Relaxed structures: R32 Ni3S2(10-11) on P213 CoSi(100)

5 cells of Ni3S2(10-11) on 4 of CoSi(100), with [2-31-1] along [010]; the film is strained by −2.2% and −3.1% in the plane and +2.9% along its normal. The learned potential PET-MAD placed the film on the substrate, for up to three pairs of terminations. DFT then relaxed up to 6 Å on each side of the interface, with the rest of the substrate held and the rest of the film rigid, and the same atoms of each slab alone.

The interface (48 Co, 45 Ni, 30 S and 48 Si atoms), relaxed in r2SCAN+rVV10:
171
Lattice="8.7518 0 0 0 8.7518 0 0 0 38.4" pbc="T T F"
Si 2.671 2.561 7.146
Si 7.047 2.561 7.146
Si 2.671 6.937 7.146
Si 7.047 6.937 7.146
Co 0.473 1.757 7.212
Co 4.849 1.757 7.212
Co 0.473 6.132 7.212
Co 4.849 6.132 7.212
Si 0.418 3.941 7.788
Si 4.794 3.941 7.788
Si 0.418 8.317 7.788
Si 4.794 8.317 7.788
Co 2.644 0.418 8.021
Co 7.02 0.418 8.021
Co 2.644 4.793 8.021
Co 7.02 4.793 8.021
Si 3.968 1.772 9.288
Si 8.344 1.772 9.288
Co 1.739 2.651 9.301
Co 6.115 2.651 9.301
Si 3.968 6.148 9.288
Si 8.344 6.148 9.288
Co 1.739 7.027 9.301
Co 6.115 7.027 9.301
Si 1.769 0.405 10.102
Si 6.145 0.405 10.102
Si 1.769 4.781 10.102
Si 6.145 4.781 10.102
Co 3.916 3.902 10.182
Co 8.292 3.902 10.182
Co 3.916 8.278 10.182
Co 8.292 8.278 10.182
Co 0.455 1.722 11.434
Co 4.831 1.722 11.434
Co 0.455 6.098 11.434
Co 4.831 6.098 11.434
Si 2.596 2.591 11.475
Si 6.972 2.591 11.475
Si 2.596 6.967 11.475
Si 6.972 6.967 11.475
Co 2.644 0.456 12.335
Co 7.019 0.456 12.335
Si 0.41 3.966 12.289
Si 4.786 3.966 12.289
Co 2.644 4.832 12.335
Co 7.019 4.832 12.335
Si 0.41 8.342 12.289
Si 4.786 8.342 12.289
Co 1.732 2.644 13.611
Co 6.108 2.644 13.611
Co 1.732 7.019 13.611
Co 6.108 7.019 13.611
Si 3.966 1.778 13.657
Si 8.342 1.778 13.657
Si 3.966 6.154 13.657
Si 8.342 6.154 13.657
Si 1.779 0.41 14.483
Si 6.149 0.408 14.47
Co 3.923 3.912 14.517
Co 8.299 3.91 14.514
Si 1.784 4.78 14.464
Si 6.158 4.782 14.473
Co 3.914 8.299 14.521
Co 8.298 8.296 14.52
Co 0.447 1.703 15.819
Co 4.821 1.711 15.794
Si 6.962 2.592 15.831
Co 0.455 6.083 15.79
Co 4.831 6.107 15.781
Si 2.597 6.978 15.838
Si 6.983 6.956 15.841
Si 2.614 2.574 15.864
Si 0.417 3.934 16.642
Co 7.015 0.433 16.693
Si 4.782 3.977 16.66
Co 2.658 4.828 16.67
Co 7.049 4.816 16.698
Si 0.379 8.327 16.688
Si 4.757 8.342 16.674
Co 2.643 0.462 16.754
Co 6.072 2.676 17.922
Co 1.694 7.002 17.927
Co 6.118 7.018 17.95
Co 1.734 2.621 17.975
Si 4.034 6.191 18.024
Si 8.252 1.775 18.056
Si 8.338 6.128 18.109
Si 3.926 1.846 18.282
Si 6.026 0.512 18.736
Si 1.682 4.807 18.73
Si 1.658 0.363 18.854
Co 8.36 3.897 18.876
Co 3.912 4.077 18.876
Si 6.194 4.804 18.885
Co 3.857 8.318 18.919
Co 8.194 8.23 19.013
Ni 2.864 6.201 20.005
Ni 0.359 1.657 20.101
Ni 5.977 8.164 20.62
Ni 7.484 4.848 20.929
S 7.729 7.004 20.927
S 2.748 8.206 20.863
Ni 4.043 2.781 20.959
S 0.468 3.589 20.956
S 4.238 4.923 20.979
S 5.893 1.625 21.063
Ni 0.66 8.277 21.409
Ni 2.307 4.36 21.837
Ni 4.169 0.612 21.977
Ni 7.581 2.566 21.989
Ni 5.793 6.077 21.99
Ni 1.073 2.51 22.936
Ni 6.353 0.682 23.031
S 8.54 0.775 22.983
S 3.23 2.41 22.972
Ni 8.083 6.131 22.982
Ni 2.719 7.741 23.015
Ni 4.506 4.237 23.058
S 6.716 4.312 23.055
S 1.499 5.97 23.075
S 4.961 7.69 23.122
Ni 0.608 1.149 25.035
Ni 4.088 2.868 25.032
S 0.607 3.325 25.042
Ni 7.617 4.669 25.032
S 5.861 1.578 25.061
S 4.1 5.066 25.086
Ni 2.34 6.393 25.054
S 7.617 6.855 25.064
Ni 5.856 8.14 25.073
S 2.351 8.595 25.082
Ni 4.071 0.708 26.102
Ni 7.571 2.458 26.102
Ni 2.32 4.208 26.102
Ni 5.821 5.959 26.102
Ni 0.57 7.709 26.102
S 8.472 0.678 27.132
S 3.22 2.428 27.132
S 6.721 4.178 27.132
S 1.47 5.929 27.132
S 4.971 7.679 27.132
Ni 6.284 0.687 27.153
Ni 1.033 2.437 27.153
Ni 4.534 4.188 27.153
Ni 8.034 5.938 27.153
Ni 2.783 7.688 27.153
Ni 0.558 1.046 29.141
Ni 4.058 2.796 29.141
Ni 7.559 4.547 29.141
Ni 2.308 6.297 29.141
Ni 5.809 8.047 29.141
S 5.845 1.51 29.183
S 0.594 3.261 29.183
S 4.095 5.011 29.183
S 7.596 6.762 29.183
S 2.345 8.512 29.183
Ni 4.072 0.656 30.252
Ni 7.573 2.407 30.252
Ni 2.322 4.157 30.252
Ni 5.823 5.907 30.252
Ni 0.572 7.658 30.252
Ni 6.362 0.555 31.161
Ni 1.111 2.306 31.161
Ni 4.611 4.056 31.161
Ni 8.112 5.807 31.161
Ni 2.861 7.557 31.161
S 8.498 0.66 31.304
S 3.247 2.41 31.304
S 6.748 4.161 31.304
S 1.497 5.911 31.304
S 4.997 7.662 31.304

The strained slab of R32 Ni3S2(10-11) alone (45 Ni and 30 S atoms), relaxed in r2SCAN+rVV10:
75
Lattice="8.7518 0 0 0 8.7518 0 0 0 24" pbc="T T F"
S 5.874 1.522 6.774
S 0.623 3.273 6.774
S 4.123 5.023 6.774
S 7.624 6.773 6.774
S 2.373 8.524 6.774
Ni 0.732 1.147 6.932
Ni 4.232 2.898 6.932
Ni 7.733 4.648 6.932
Ni 2.482 6.398 6.932
Ni 5.983 8.149 6.932
Ni 4.085 0.687 7.843
Ni 7.585 2.438 7.843
Ni 2.334 4.188 7.843
Ni 5.835 5.938 7.843
Ni 0.584 7.689 7.843
S 8.491 0.682 8.913
S 3.24 2.432 8.913
S 6.741 4.183 8.913
S 1.49 5.933 8.913
S 4.991 7.683 8.913
Ni 6.297 0.719 8.959
Ni 1.046 2.47 8.959
Ni 4.547 4.22 8.959
Ni 8.048 5.97 8.959
Ni 2.797 7.721 8.959
Ni 0.595 1.093 10.943
Ni 4.096 2.844 10.943
Ni 7.597 4.594 10.943
Ni 2.346 6.345 10.943
Ni 5.846 8.095 10.943
S 5.851 1.535 10.974
S 0.6 3.285 10.974
S 4.101 5.035 10.974
S 7.602 6.786 10.974
S 2.35 8.536 10.974
Ni 4.064 0.656 12.003
Ni 7.565 2.407 12.003
Ni 2.314 4.157 12.003
Ni 5.815 5.907 12.003
Ni 0.564 7.658 12.003
S 8.465 0.627 13.033
S 3.214 2.377 13.033
S 6.715 4.127 13.033
S 1.464 5.878 13.033
S 4.965 7.628 13.033
Ni 6.278 0.636 13.054
Ni 1.027 2.386 13.054
Ni 4.527 4.136 13.054
Ni 8.028 5.887 13.054
Ni 2.777 7.637 13.054
Ni 0.551 0.995 15.042
Ni 4.052 2.745 15.042
Ni 7.553 4.495 15.042
Ni 2.302 6.246 15.042
Ni 5.803 7.996 15.042
S 5.839 1.459 15.084
S 0.588 3.21 15.084
S 4.089 4.96 15.084
S 7.59 6.71 15.084
S 2.338 8.461 15.084
Ni 4.066 0.605 16.153
Ni 7.567 2.356 16.153
Ni 2.316 4.106 16.153
Ni 5.817 5.856 16.153
Ni 0.566 7.607 16.153
Ni 6.355 0.504 17.062
Ni 1.104 2.255 17.062
Ni 4.605 4.005 17.062
Ni 8.106 5.755 17.062
Ni 2.855 7.506 17.062
S 8.492 0.609 17.205
S 3.241 2.359 17.205
S 6.742 4.11 17.205
S 1.491 5.86 17.205
S 4.991 7.61 17.205
